Relaxed point defects in ZnBeSiO4 (R-3)

Each is one defect in a periodic cell, named by the atoms that it adds and removes. Nearby atoms may have rearranged, and its site needn't be the most stable one. Unless it was free, the lattice is the bulk crystal's, which may come from another functional.

One interstitial Zn atom (Be12O48Si12Zn13, charge +2), loosely relaxed in r2SCAN:
85
Lattice="6.5467 3.7797 -5.8929 -6.5467 3.7797 -5.8929 0 7.5595 5.8929" pbc="T T T"
O -1.818 6.361 -9.339
O 1.944 6.587 -9.339
O -0.129 9.733 -9.339
Be -1.52 5.453 -8.071
Be 2.582 7.3 -8.071
Be -1.065 9.928 -8.072
Be 1.112 5.1 -6.702
Be -2.686 7.828 -6.703
Be 1.574 9.755 -6.702
O -2.029 6.197 -6.644
O 2.193 6.486 -6.645
O -0.167 10.002 -6.645
O 0.179 5.265 -5.445
O -2.075 8.552 -5.446
O 1.896 8.863 -5.445
Si -1.432 5.415 -5.316
Si 2.571 7.394 -5.315
Si -1.142 9.873 -5.316
O -1.969 3.877 -5.192
O 4.172 7.697 -5.191
O -2.208 11.105 -5.193
Zn -3.857 3.48 -5.098
Zn 5.463 6.263 -5.098
Zn -1.608 12.94 -5.098
O 4.237 4.741 -4.921
O -4.559 5.304 -4.921
O 0.323 12.639 -4.919
O -1.626 6.261 -3.891
O 1.934 6.803 -3.891
O -0.312 9.618 -3.892
Zn 1.067 4.946 -3.77
Zn -2.797 7.941 -3.771
Zn 1.729 9.793 -3.77
O -0.187 2.518 -3.696
O 4.459 9.919 -3.695
O -4.274 10.244 -3.694
O 2.313 3.547 -3.552
O -4.633 7.565 -3.55
O 2.32 11.572 -3.55
Si 3.899 3.97 -3.539
Si -5.058 5.979 -3.538
Si 1.159 12.733 -3.536
Zn 0 7.561 -2.862
Si -1.162 2.38 -2.366
O -2.327 3.534 -2.351
O 4.647 7.558 -2.351
Si 5.065 9.145 -2.364
Si -3.908 11.156 -2.363
O -2.325 11.587 -2.349
O 4.273 4.882 -2.208
O -4.456 5.199 -2.207
O 0.181 12.6 -2.206
Zn -1.756 5.313 -2.132
Zn 2.821 7.164 -2.131
Zn -1.067 10.205 -2.132
O 0.302 5.533 -2.002
O -1.906 8.311 -2.004
O 1.603 8.837 -2.004
O -0.323 2.481 -0.985
O 4.557 9.819 -0.983
O -4.24 10.38 -0.982
Zn 1.61 2.188 -0.804
Zn -5.46 8.852 -0.803
Zn 3.848 11.641 -0.803
O 2.205 4.024 -0.715
O -4.165 7.42 -0.715
O 1.961 11.237 -0.716
Si 1.142 5.256 -0.581
Si -2.566 7.721 -0.583
Si 1.422 9.702 -0.582
O -1.893 6.25 -0.455
O 2.077 6.576 -0.455
O -0.188 9.855 -0.456
O 0.172 5.121 0.747
O -2.195 8.628 0.746
O 2.022 8.927 0.746
Be -1.573 5.359 0.803
Be 2.688 7.3 0.803
Be -1.122 10.021 0.802
Be 1.075 5.194 2.173
Be -2.588 7.811 2.172
Be 1.511 9.676 2.172
O 0.136 5.391 3.439
O -1.947 8.525 3.438
O 1.809 8.765 3.437

One interstitial Be atom (Be13O48Si12Zn12, charge +2), loosely relaxed in r2SCAN:
85
Lattice="6.5467 3.7797 -5.8929 -6.5467 3.7797 -5.8929 0 7.5595 5.8929" pbc="T T T"
O -1.902 6.362 -9.341
O 1.984 6.51 -9.341
O -0.084 9.808 -9.339
Be -1.555 5.468 -8.085
Be 2.588 7.255 -8.086
Be -1.036 9.951 -8.085
Be 1.074 5.092 -6.715
O -2.07 6.202 -6.66
O 2.211 6.448 -6.66
Be -2.673 7.863 -6.716
Be 1.599 9.727 -6.716
O -0.142 10.037 -6.66
O 0.124 5.255 -5.462
O -2.055 8.605 -5.462
O 1.931 8.819 -5.465
Si -1.502 5.367 -5.343
Si 2.649 7.356 -5.341
Si -1.149 9.959 -5.342
O -2.037 3.828 -5.245
O 4.249 7.665 -5.248
O -2.216 11.19 -5.246
Zn -3.933 3.48 -5.106
Zn 5.5 6.199 -5.104
Zn -1.57 13.005 -5.106
O 4.249 4.704 -4.95
O -4.597 5.312 -4.95
O 0.349 12.669 -4.95
O -1.809 6.116 -3.927
O 2.156 6.714 -3.925
O -0.346 9.854 -3.926
Zn 1.027 5.129 -3.768
Zn -2.619 7.885 -3.771
Zn 1.589 9.667 -3.772
O -0.227 2.506 -3.703
O 4.49 9.891 -3.703
O -4.266 10.283 -3.702
O 2.236 3.64 -3.576
Si 3.847 3.993 -3.552
Si -5.01 6.015 -3.552
O -4.511 7.587 -3.575
O 2.278 11.455 -3.575
Si 1.164 12.672 -3.551
Si -1.183 2.349 -2.369
Si 5.103 9.141 -2.369
Si -3.924 11.192 -2.369
O -2.327 3.517 -2.339
O 4.661 7.566 -2.339
O -2.339 11.595 -2.337
O 4.283 4.9 -2.231
O -4.437 5.184 -2.233
Zn -1.819 5.314 -2.166
Zn 2.847 7.126 -2.162
Zn -1.046 10.249 -2.164
O 0.16 12.597 -2.231
O 0.293 5.898 -1.933
Be -0.001 7.558 -1.944
O -1.582 8.137 -1.929
O 1.284 8.643 -1.929
O -0.325 2.448 -1.004
O 4.586 9.834 -1.004
O -4.268 10.398 -1.005
Zn 1.613 2.235 -0.821
O 2.178 4.09 -0.799
O -4.095 7.412 -0.798
Zn -5.423 8.826 -0.822
O 1.916 11.181 -0.8
Zn 3.806 11.621 -0.82
Si 1.171 5.345 -0.562
Si -2.505 7.654 -0.56
Si 1.331 9.683 -0.559
O -1.889 6.171 -0.434
O 2.149 6.619 -0.432
O -0.26 9.894 -0.433
O 0.216 5.145 0.752
Be -1.536 5.306 0.817
Be 2.719 7.357 0.82
O -2.197 8.578 0.754
O 1.979 8.953 0.753
Be -1.184 10.019 0.819
Be 1.148 5.2 2.173
Be -2.618 7.745 2.175
Be 1.469 9.737 2.174
O 0.173 5.355 3.421
O -1.996 8.51 3.423
O 1.818 8.814 3.423

One interstitial Be atom (Be13O48Si12Zn12, charge +1, atomic moments summing to 0.5 μB), loosely relaxed in r2SCAN:
85
Lattice="6.5467 3.7797 -5.8929 -6.5467 3.7797 -5.8929 0 7.5595 5.8929" pbc="T T T"
O -1.896 6.362 -9.34
O 1.977 6.52 -9.339
O -0.086 9.801 -9.339
Be -1.553 5.466 -8.086
Be 2.585 7.261 -8.085
Be -1.036 9.949 -8.086
Be 1.069 5.096 -6.714
O -2.077 6.202 -6.669
O 2.211 6.443 -6.668
Be -2.666 7.865 -6.716
Be 1.598 9.72 -6.715
O -0.137 10.042 -6.668
O 0.111 5.268 -5.472
O -2.037 8.609 -5.473
O 1.927 8.804 -5.472
Si -1.512 5.372 -5.345
Si 2.649 7.347 -5.345
Si -1.139 9.965 -5.344
O -2.044 3.829 -5.246
O 4.251 7.658 -5.249
O -2.213 11.193 -5.246
Zn -3.938 3.48 -5.108
Zn 5.502 6.193 -5.107
Zn -1.567 13.008 -5.109
O 4.259 4.694 -4.951
O -4.608 5.308 -4.952
O 0.352 12.68 -4.95
O -1.849 6.122 -3.941
O 2.17 6.675 -3.942
O -0.32 9.887 -3.94
Zn -2.61 7.921 -3.753
O -0.229 2.493 -3.707
Zn 0.993 5.117 -3.75
Zn 1.619 9.644 -3.747
O 4.507 9.897 -3.709
O -4.278 10.294 -3.707
O 2.241 3.631 -3.58
Si 3.847 3.99 -3.553
Si -5.012 6.016 -3.553
O -4.52 7.587 -3.579
O 2.284 11.467 -3.578
Si 1.167 12.675 -3.552
Si -1.185 2.348 -2.373
Si 5.104 9.139 -2.374
Si -3.925 11.192 -2.372
O -2.333 3.51 -2.344
O 4.669 7.564 -2.343
O -2.343 11.6 -2.34
O 4.291 4.894 -2.234
O -4.448 5.182 -2.234
Zn -1.781 5.307 -2.177
Zn 2.834 7.155 -2.177
Zn -1.059 10.228 -2.176
O 0.162 12.604 -2.233
O 0.289 5.911 -1.904
Be -0.006 7.559 -1.92
O -1.573 8.136 -1.903
O 1.275 8.633 -1.901
O -0.326 2.443 -1.009
O 4.594 9.835 -1.009
O -4.275 10.402 -1.008
Zn 1.612 2.238 -0.822
O 2.189 4.085 -0.788
O -4.103 7.406 -0.786
Zn -5.422 8.825 -0.823
O 1.916 11.192 -0.786
Zn 3.805 11.619 -0.823
Si 1.178 5.341 -0.557
Si -2.51 7.648 -0.554
Si 1.329 9.69 -0.554
O -1.912 6.158 -0.43
O 2.17 6.603 -0.429
O -0.259 9.92 -0.427
O 0.217 5.141 0.756
Be -1.535 5.301 0.813
Be 2.721 7.359 0.815
O -2.199 8.58 0.757
O 1.98 8.955 0.758
Be -1.189 10.021 0.816
Be 1.148 5.2 2.172
Be -2.617 7.745 2.173
Be 1.469 9.737 2.173
O 0.176 5.358 3.419
O -1.99 8.505 3.421
O 1.815 8.814 3.422

One interstitial Si atom (Be12O48Si13Zn12, charge +4), loosely relaxed in r2SCAN:
85
Lattice="6.5467 3.7797 -5.8929 -6.5467 3.7797 -5.8929 0 7.5595 5.8929" pbc="T T T"
O -1.81 6.363 -9.348
O 1.935 6.589 -9.348
O -0.127 9.723 -9.349
Be -1.502 5.471 -8.077
Be 2.556 7.301 -8.078
Be -1.059 9.901 -8.08
Be -2.77 7.848 -6.752
Be 1.634 9.82 -6.751
Be 1.135 5.016 -6.75
O -1.986 6.239 -6.64
O 2.131 6.502 -6.64
O -0.15 9.942 -6.642
O 0.244 5.198 -5.475
O -2.165 8.529 -5.477
O 1.922 8.955 -5.477
Si -1.337 5.493 -5.33
Si 2.454 7.438 -5.331
Si -1.121 9.752 -5.333
Zn -3.855 3.546 -5.082
O -1.962 4.011 -5.057
Zn 5.402 6.232 -5.082
O 4.051 7.637 -5.061
O -2.095 11.032 -5.06
Zn -1.55 12.903 -5.083
O 4.168 4.732 -4.949
O -4.53 5.368 -4.95
O 0.366 12.574 -4.949
O -1.292 6.481 -3.875
O 1.574 6.984 -3.876
O -0.289 9.217 -3.877
O -0.19 2.576 -3.656
Zn 1.004 4.859 -3.747
Zn -2.843 8.05 -3.75
Zn 1.835 9.782 -3.749
O 4.413 9.888 -3.658
O -4.221 10.217 -3.655
O 2.295 3.527 -3.566
Si 3.883 3.955 -3.564
Si -5.061 6.003 -3.565
O -4.641 7.592 -3.568
O 2.348 11.565 -3.565
Si 1.18 12.721 -3.564
Si -0.003 7.556 -2.941
Si -1.18 2.396 -2.333
O -2.35 3.551 -2.331
O 4.642 7.53 -2.334
Si 5.063 9.12 -2.336
Si -3.884 11.165 -2.333
O -2.297 11.593 -2.329
O 4.224 4.903 -2.243
O -4.404 5.235 -2.245
Zn -1.873 5.345 -2.162
Zn -0.994 10.27 -2.155
O 0.187 12.537 -2.243
Zn 2.842 7.083 -2.149
O 0.287 5.912 -2.023
O -1.574 8.134 -2.023
O 1.286 8.637 -2.022
O 4.532 9.753 -0.95
O -0.365 2.541 -0.948
O -4.171 10.389 -0.948
Zn 1.552 2.22 -0.816
O 2.094 4.092 -0.84
O -4.051 7.484 -0.839
Zn -5.404 8.887 -0.816
O 1.959 11.108 -0.839
Zn 3.852 11.574 -0.815
Si 1.119 5.373 -0.57
Si -2.454 7.683 -0.568
Si 1.334 9.626 -0.567
O -1.924 6.164 -0.427
O 2.167 6.593 -0.422
O -0.247 9.923 -0.423
O 0.151 5.182 0.742
O -2.133 8.616 0.743
O 1.983 8.882 0.743
Be -1.634 5.303 0.85
Be 2.769 7.274 0.853
Be -1.138 10.103 0.853
Be 1.057 5.221 2.179
Be -2.554 7.812 2.181
Be 1.496 9.649 2.181
O 0.129 5.397 3.45
O -1.938 8.53 3.451
O 1.809 8.756 3.45

One interstitial Si atom (Be12O48Si13Zn12, charge +3, atomic moments summing to 0.6 μB), relaxed in r2SCAN:
85
Lattice="6.5467 3.7797 -5.8929 -6.5467 3.7797 -5.8929 0 7.5595 5.8929" pbc="T T T"
O 1.869 6.555 -9.375
O -0.102 9.727 -9.357
O -1.805 6.349 -9.297
Be 2.567 7.076 -8.107
Be -1.062 9.942 -8.098
Be -1.558 5.46 -8.039
Be 1.104 5.118 -6.681
O 2.196 6.451 -6.671
Be -2.672 7.888 -6.679
Be 1.523 9.741 -6.68
O -0.146 10.03 -6.678
O -2.075 6.212 -6.593
O 1.901 8.811 -5.459
O 0.146 5.354 -5.429
O -2.013 8.592 -5.412
Si -1.464 5.4 -5.298
Si 2.623 7.355 -5.34
O 4.224 7.696 -5.324
Si -1.117 9.973 -5.344
O -2.243 11.153 -5.278
O -1.955 3.86 -5.193
Zn -3.862 3.468 -5.1
Zn 5.477 6.227 -5.119
Zn -1.611 12.981 -5.084
O 4.29 4.695 -4.902
O -4.505 5.324 -4.938
O 0.302 12.606 -4.945
Zn 1.2 4.961 -3.883
O 2.175 6.659 -3.936
O -0.287 9.889 -3.942
O -1.66 6.192 -3.779
Zn -2.973 8.429 -3.786
Zn 1.696 9.703 -3.754
O -0.16 2.496 -3.719
O 4.465 9.896 -3.706
O -4.189 10.202 -3.684
Si -5.038 6 -3.57
O -4.64 7.587 -3.566
O 2.324 11.538 -3.575
Si 1.141 12.665 -3.569
O 2.339 3.539 -3.474
Si 3.932 3.97 -3.503
Si -0.589 7.032 -2.761
Si -1.129 2.332 -2.394
O -2.373 3.407 -2.434
O 4.658 7.56 -2.37
Si 5.061 9.147 -2.355
Si -3.874 11.144 -2.332
O -2.303 11.577 -2.307
O 4.321 4.878 -2.18
O -4.413 5.223 -2.225
Zn 2.781 7.259 -2.165
Zn -0.791 10.429 -2.176
O 0.182 12.524 -2.203
O -1.801 8.07 -2.052
O 0.171 5.688 -2.004
O 1.887 9.01 -1.952
Zn -2.393 5.183 -1.931
O -0.307 2.505 -1.013
O 4.603 9.841 -0.973
O -4.189 10.318 -0.979
Zn 1.632 2.241 -0.819
Zn -5.483 8.847 -0.813
Zn 3.861 11.639 -0.798
O 2.171 4.116 -0.742
O -4.162 7.415 -0.741
Si 1.106 5.336 -0.579
Si 1.505 9.743 -0.553
O 1.962 11.317 -0.571
O 2.012 6.659 -0.472
Si -2.584 7.7 -0.538
O -0.134 9.818 -0.493
O -1.905 6.233 -0.432
O 0.155 5.156 0.746
O -2.172 8.626 0.732
Be -1.561 5.34 0.826
Be 2.692 7.375 0.761
O 2.056 8.956 0.794
Be -1.076 10.003 0.774
Be 1.012 5.175 2.17
Be -2.59 7.762 2.194
Be 1.532 9.667 2.201
O 0.136 5.414 3.431
O -1.9 8.467 3.434
O 1.814 8.73 3.461

O in place of one Zn atom (Be12O49Si12Zn11, charge -2), loosely relaxed in r2SCAN:
84
Lattice="6.5467 3.7797 -5.8929 -6.5467 3.7797 -5.8929 0 7.5595 5.8929" pbc="T T T"
O 1.939 6.559 -9.355
O -1.892 6.332 -9.288
O -0.19 9.275 -9.109
Be 2.585 7.35 -8.12
Be -1.546 5.424 -8.049
Be -1.197 9.881 -8.018
Be 1.148 5.153 -6.684
O 2.229 6.492 -6.707
Be 1.532 9.684 -6.699
O -2.007 6.179 -6.631
Be -2.7 7.779 -6.624
O -0.234 10.023 -6.634
O 0.182 5.294 -5.434
Si 2.699 7.38 -5.37
O 4.209 7.833 -5.414
O -2.048 8.562 -5.379
O 1.778 8.754 -5.446
O -1.923 3.792 -5.341
Si -1.439 5.356 -5.318
Si -1.187 9.942 -5.291
O -2.279 11.158 -5.241
Zn -3.813 3.459 -5.082
Zn -1.665 13.003 -5.095
O 4.259 4.701 -4.855
O -4.475 5.261 -4.893
O 0.278 12.709 -4.924
O 2.229 6.676 -3.969
O -1.79 6.076 -3.91
O -0.335 9.928 -3.912
O -0.217 2.435 -3.785
Zn 1.625 9.692 -3.781
Zn 1.093 5.104 -3.74
Zn -2.685 7.803 -3.716
O 4.483 9.918 -3.712
O -4.319 10.307 -3.696
Si -5.142 6.018 -3.605
O 2.253 11.525 -3.6
O 2.254 3.577 -3.523
Si 3.856 3.979 -3.514
O -4.573 7.577 -3.455
Si 1.133 12.716 -3.545
O -2.347 3.573 -2.515
Si -1.207 2.387 -2.442
Si 5.054 9.129 -2.378
Si -3.932 11.186 -2.35
O 4.622 7.546 -2.326
O -2.334 11.552 -2.311
O -4.479 5.225 -2.219
Zn 2.713 7.214 -2.188
O 0.179 12.622 -2.196
O 4.188 4.839 -2.119
Zn -1.621 5.295 -2.092
Zn -1.093 10.081 -2.141
O 0.35 5.255 -1.956
O -2.238 8.5 -1.956
O 1.924 9.012 -1.979
O -0.403 2.48 -1.106
O 4.621 9.877 -1.001
O -4.336 10.427 -0.973
Zn -5.468 8.828 -0.802
Zn 1.365 2.154 -0.671
O 2.006 11.326 -0.66
Zn 3.968 11.784 -0.734
O 2.231 3.945 -0.551
Si 1.174 5.191 -0.558
O -4.232 7.353 -0.591
Si -2.64 7.742 -0.582
Si 1.523 9.771 -0.598
O -1.811 6.36 -0.5
O 2.072 6.555 -0.49
O -0.108 9.788 -0.516
Be -1.515 5.339 0.738
Be -1.082 9.95 0.729
O 0.221 5.209 0.775
Be 2.635 7.324 0.78
O -2.247 8.635 0.752
O 2.055 8.972 0.756
O -0.093 2.781 1.583
Be 1.096 5.167 2.181
Be -2.652 7.775 2.168
Be 1.486 9.718 2.204
O 0.133 5.349 3.44
O -2.043 8.546 3.389
O 1.822 8.813 3.47

O in place of one Zn atom (Be12O49Si12Zn11, charge -4), loosely relaxed in r2SCAN:
84
Lattice="6.5467 3.7797 -5.8929 -6.5467 3.7797 -5.8929 0 7.5595 5.8929" pbc="T T T"
O 2.074 6.519 -9.355
O -1.924 6.35 -9.309
O 0.016 8.853 -8.696
Be 2.68 7.324 -8.104
Be -1.06 9.72 -8.051
Be -1.52 5.493 -8.049
Be 1.171 5.17 -6.717
O 2.267 6.464 -6.7
Be 1.606 9.655 -6.716
O -1.997 6.248 -6.631
Be -2.746 7.825 -6.625
O -0.187 10.103 -6.58
O 0.18 5.303 -5.47
Si 2.708 7.368 -5.375
O 4.216 7.827 -5.439
O -2.087 8.64 -5.394
O 1.773 8.729 -5.436
O -1.914 3.831 -5.286
Si -1.446 5.405 -5.327
Si -1.192 10.007 -5.306
O -2.239 11.256 -5.318
Zn -3.844 3.454 -5.158
Zn -1.593 13.077 -5.13
O 0.344 12.834 -4.995
O 4.255 4.721 -4.854
O -4.461 5.203 -4.812
O 2.224 6.678 -3.971
O -1.763 6.179 -3.945
O -0.372 9.967 -3.904
Zn -2.847 7.888 -3.762
Zn 1.572 9.655 -3.783
O 4.405 9.883 -3.752
Zn 1.045 5.135 -3.742
O -4.1 10.464 -3.72
O 2.184 11.484 -3.675
O 2.225 3.627 -3.561
Si 1.16 12.754 -3.592
Si 3.831 4.003 -3.519
Si -5.277 5.854 -3.512
O -4.586 7.434 -3.229
Si -1.212 2.237 -2.461
O -2.221 3.512 -2.433
O 4.635 7.495 -2.372
Si 5.024 9.089 -2.43
Si -3.883 11.286 -2.355
Zn -1.791 5.356 -2.167
Zn 2.761 7.203 -2.195
O -2.266 11.63 -2.201
O 0.207 12.688 -2.24
O 4.11 4.864 -2.125
O -4.206 5.169 -2.137
Zn -1.12 10.106 -2.137
O 0.296 5.257 -1.964
O -2.223 8.51 -1.989
O 1.91 9.014 -1.982
O -0.503 1.898 -1.109
O 4.635 9.877 -1.06
Zn -5.446 8.8 -0.979
O -4.315 10.416 -1.034
Zn 4.065 11.812 -0.752
O 2.032 11.349 -0.71
Si 1.13 5.301 -0.563
Si -2.648 7.767 -0.62
Si 1.533 9.804 -0.61
O 2.172 4.029 -0.515
O -1.837 6.382 -0.534
O 2.056 6.637 -0.505
O -4.223 7.359 -0.549
O -0.101 9.833 -0.515
Zn 1.058 2.388 -0.282
O 0.139 5.347 0.714
Be -1.552 5.376 0.685
O -2.247 8.652 0.712
O 2.074 9.034 0.743
Be -1.08 9.976 0.735
Be 2.677 7.394 0.789
O 0.176 3.002 1.439
Be 0.634 4.386 1.992
Be -2.74 7.734 2.088
O -0.209 9.942 2.119
Be 1.517 9.732 2.237
O 0.082 5.248 3.308
O -2.197 8.515 3.276
O 1.888 8.906 3.499

O in place of one Zn atom (Be12O49Si12Zn11, charge -1, atomic moments summing to 0.9 μB), loosely relaxed in r2SCAN:
84
Lattice="6.5467 3.7797 -5.8929 -6.5467 3.7797 -5.8929 0 7.5595 5.8929" pbc="T T T"
O -1.874 6.31 -9.276
O 1.953 6.547 -9.337
O -0.094 9.689 -9.173
Be 2.632 7.262 -8.085
Be -1.544 5.404 -8.039
Be -1.206 9.948 -7.979
Be 1.134 5.155 -6.66
O 2.241 6.473 -6.683
O -2.014 6.176 -6.627
Be -2.658 7.781 -6.637
Be 1.507 9.682 -6.631
O -0.227 10.028 -6.633
O 4.194 7.89 -5.466
O 0.163 5.324 -5.404
Si 2.702 7.385 -5.36
O -2.033 8.569 -5.389
O 1.74 8.73 -5.411
O -1.931 3.795 -5.328
Si -1.46 5.362 -5.302
Si -1.185 9.955 -5.284
O -2.285 11.16 -5.247
Zn -3.806 3.411 -5.091
Zn -1.66 13.007 -5.101
O 4.36 4.644 -4.869
O -4.604 5.208 -4.887
O 0.285 12.708 -4.913
O 5.907 6.353 -4.473
O 2.284 6.651 -3.963
O -1.882 6.075 -3.905
O -0.336 9.93 -3.908
O -0.202 2.447 -3.782
Zn 1.617 9.695 -3.757
Zn 1.12 5.098 -3.743
Zn -2.676 7.858 -3.721
O 4.501 9.934 -3.719
O -4.32 10.281 -3.698
O -4.605 7.53 -3.551
O 2.257 11.52 -3.59
O 2.295 3.581 -3.531
Si 3.894 3.961 -3.518
Si -4.946 5.949 -3.516
Si 1.132 12.706 -3.53
O -2.328 3.565 -2.495
Si -1.179 2.383 -2.434
Si 5.056 9.147 -2.378
Si -3.926 11.17 -2.354
O 4.595 7.573 -2.309
O -2.333 11.538 -2.303
O 4.289 4.842 -2.153
O -4.492 5.162 -2.159
Zn 2.684 7.246 -2.179
O 0.185 12.617 -2.177
Zn -1.601 5.298 -2.088
Zn -1.082 10.081 -2.136
O 0.356 5.237 -1.969
O -2.283 8.53 -1.964
O 1.917 9.03 -1.964
O -0.378 2.463 -1.093
O 4.648 9.899 -1.003
O -4.357 10.423 -0.977
Zn -5.48 8.824 -0.793
Zn 1.416 2.164 -0.725
Zn 3.959 11.783 -0.748
O 2.268 3.949 -0.581
Si 1.179 5.172 -0.572
O -4.238 7.333 -0.606
Si -2.65 7.757 -0.587
Si 1.522 9.78 -0.581
O 2.004 11.337 -0.623
O -1.778 6.402 -0.516
O 2.058 6.548 -0.487
O -0.11 9.79 -0.508
Be -1.52 5.381 0.723
O -2.266 8.654 0.746
Be -1.077 9.959 0.737
O 0.219 5.164 0.765
Be 2.63 7.322 0.774
O 2.054 8.965 0.762
Be 1.086 5.189 2.161
Be -2.651 7.788 2.166
Be 1.505 9.715 2.195
O 0.137 5.308 3.425
O -2.033 8.554 3.383
O 1.837 8.803 3.453

O in place of one Zn atom (Be12O49Si12Zn11, charge -3, atomic moments summing to 0.9 μB), loosely relaxed in r2SCAN:
84
Lattice="6.5467 3.7797 -5.8929 -6.5467 3.7797 -5.8929 0 7.5595 5.8929" pbc="T T T"
O 2.027 6.53 -9.355
O -1.897 6.357 -9.298
O -0.114 9.021 -8.906
Be 2.636 7.339 -8.11
Be -1.512 5.477 -8.045
Be -1.145 9.807 -8.047
Be 1.16 5.169 -6.707
O 2.249 6.474 -6.701
Be 1.553 9.665 -6.708
Zn 4.002 4.264 -6.635
O -1.996 6.232 -6.627
Be -2.722 7.818 -6.615
O -0.199 10.051 -6.623
O 0.178 5.306 -5.456
Si 2.694 7.375 -5.371
O 4.201 7.833 -5.421
O -2.063 8.619 -5.383
O 1.768 8.744 -5.438
O -1.912 3.82 -5.304
Si -1.445 5.393 -5.319
Si -1.179 9.989 -5.311
O -2.234 11.231 -5.318
Zn -3.807 3.423 -5.125
Zn -1.617 13.059 -5.114
O 0.325 12.783 -4.975
O 4.242 4.727 -4.857
O -4.516 5.184 -4.88
O 2.209 6.682 -3.97
O -1.787 6.146 -3.93
O -0.348 9.97 -3.916
Zn 1.07 5.114 -3.753
Zn 1.602 9.674 -3.778
Zn -2.797 7.881 -3.748
O 4.433 9.905 -3.73
O -4.121 10.45 -3.717
Si -5.224 5.871 -3.562
O 2.225 11.503 -3.64
Si 1.153 12.735 -3.579
O 2.243 3.605 -3.538
Si 3.846 4.002 -3.516
O -4.575 7.433 -3.349
O -2.284 3.568 -2.484
Si -1.206 2.338 -2.447
Si 5.011 9.103 -2.4
Si -3.87 11.252 -2.357
O 4.594 7.517 -2.346
O -4.387 5.156 -2.175
Zn 2.71 7.194 -2.182
O -2.266 11.616 -2.218
O 0.202 12.669 -2.226
O 4.121 4.862 -2.116
Zn -1.649 5.342 -2.144
Zn -1.101 10.096 -2.143
O 0.346 5.244 -1.961
O -2.227 8.51 -1.978
O 1.921 9.014 -1.977
O -0.451 2.249 -1.083
O 4.64 9.901 -1.035
O -4.315 10.426 -1.017
Zn -5.453 8.828 -0.921
O 2.017 11.346 -0.691
Zn 1.329 2.196 -0.601
O -4.232 7.36 -0.586
Si -2.649 7.758 -0.609
Si 1.531 9.795 -0.604
O 2.204 3.98 -0.503
Si 1.154 5.24 -0.546
O -1.832 6.371 -0.529
O 2.055 6.594 -0.48
O -0.102 9.816 -0.514
O 0.144 5.247 0.725
Be -1.558 5.362 0.7
O -2.248 8.647 0.727
Be -1.072 9.97 0.734
Be 2.678 7.367 0.793
O 2.071 9.021 0.752
O 0.06 2.986 1.507
Be 0.618 4.417 2.064
Be -2.69 7.763 2.131
O -0.204 9.978 2.119
Be 1.511 9.729 2.217
O -2.107 8.543 3.334
O 0.078 5.223 3.357
O 1.879 8.884 3.512

O in place of one Zn atom (Be12O49Si12Zn11, charge +1, atomic moments summing to 0.9 μB), loosely relaxed in r2SCAN:
84
Lattice="6.5467 3.7797 -5.8929 -6.5467 3.7797 -5.8929 0 7.5595 5.8929" pbc="T T T"
O -1.831 6.338 -9.314
O 1.989 6.539 -9.333
O -0.184 9.586 -9.262
Be -1.52 5.407 -8.06
Be 2.557 7.342 -8.105
Be -1.105 9.918 -8.071
Be 1.084 5.108 -6.674
O 2.23 6.443 -6.695
Be 1.56 9.699 -6.668
O -2.038 6.161 -6.647
Be -2.634 7.797 -6.62
O -0.163 9.982 -6.624
O 4.401 7.645 -5.486
O 0.152 5.321 -5.403
Si 2.66 7.271 -5.366
O -2.026 8.554 -5.373
O 2.089 8.779 -5.426
O -1.95 3.795 -5.277
Si -1.477 5.364 -5.312
Si -1.145 9.92 -5.295
O -2.25 11.131 -5.255
Zn -3.852 3.461 -5.089
Zn -1.608 12.94 -5.089
O 4.099 4.688 -4.881
O -4.656 5.229 -4.912
O 0.324 12.692 -4.902
O -1.893 6.101 -3.934
O 2.298 6.627 -3.949
O -0.283 9.896 -3.917
O -0.217 2.495 -3.677
Zn 1.084 5.065 -3.739
Zn -2.756 7.857 -3.726
Zn 1.654 9.691 -3.749
O 4.548 9.929 -3.72
O -4.299 10.276 -3.693
O -4.66 7.516 -3.564
O 2.294 3.559 -3.508
Si -5.142 5.946 -3.541
O 2.298 11.514 -3.543
Si 1.165 12.7 -3.521
Si 3.894 3.951 -3.442
Si -1.279 2.446 -2.436
O -2.353 3.641 -2.358
O 4.633 7.566 -2.35
Si 5.095 9.13 -2.363
Si -3.918 11.155 -2.346
O -2.33 11.551 -2.329
O -4.523 5.174 -2.193
Zn -1.596 5.439 -2.159
Zn -1.084 10.063 -2.158
O 0.19 12.614 -2.182
O 4.267 4.851 -2.128
Zn 2.748 7.241 -2.145
O 0.346 5.225 -1.959
O -2.233 8.476 -1.957
O 1.916 9.003 -1.951
O -0.406 2.636 -0.983
O 4.653 9.87 -0.987
O -4.314 10.411 -0.967
Zn -5.464 8.829 -0.786
Zn 3.849 11.632 -0.778
Zn 1.61 2.177 -0.742
O 2.263 3.974 -0.595
Si 1.197 5.211 -0.575
O -4.228 7.357 -0.605
Si -2.645 7.755 -0.569
Si 1.481 9.726 -0.568
O 1.954 11.297 -0.6
O -1.839 6.338 -0.471
O 2.069 6.57 -0.483
O -0.142 9.775 -0.482
O -1.223 2.765 0.347
Be -1.116 9.962 0.744
O 0.239 5.2 0.771
Be -1.328 5.592 0.795
Be 2.666 7.306 0.79
O -2.231 8.629 0.78
O 2.032 8.949 0.791
Be 1.12 5.175 2.194
Be -2.635 7.8 2.185
Be 1.509 9.684 2.198
O 0.163 5.353 3.444
O -2.012 8.574 3.458
O 1.782 8.784 3.488
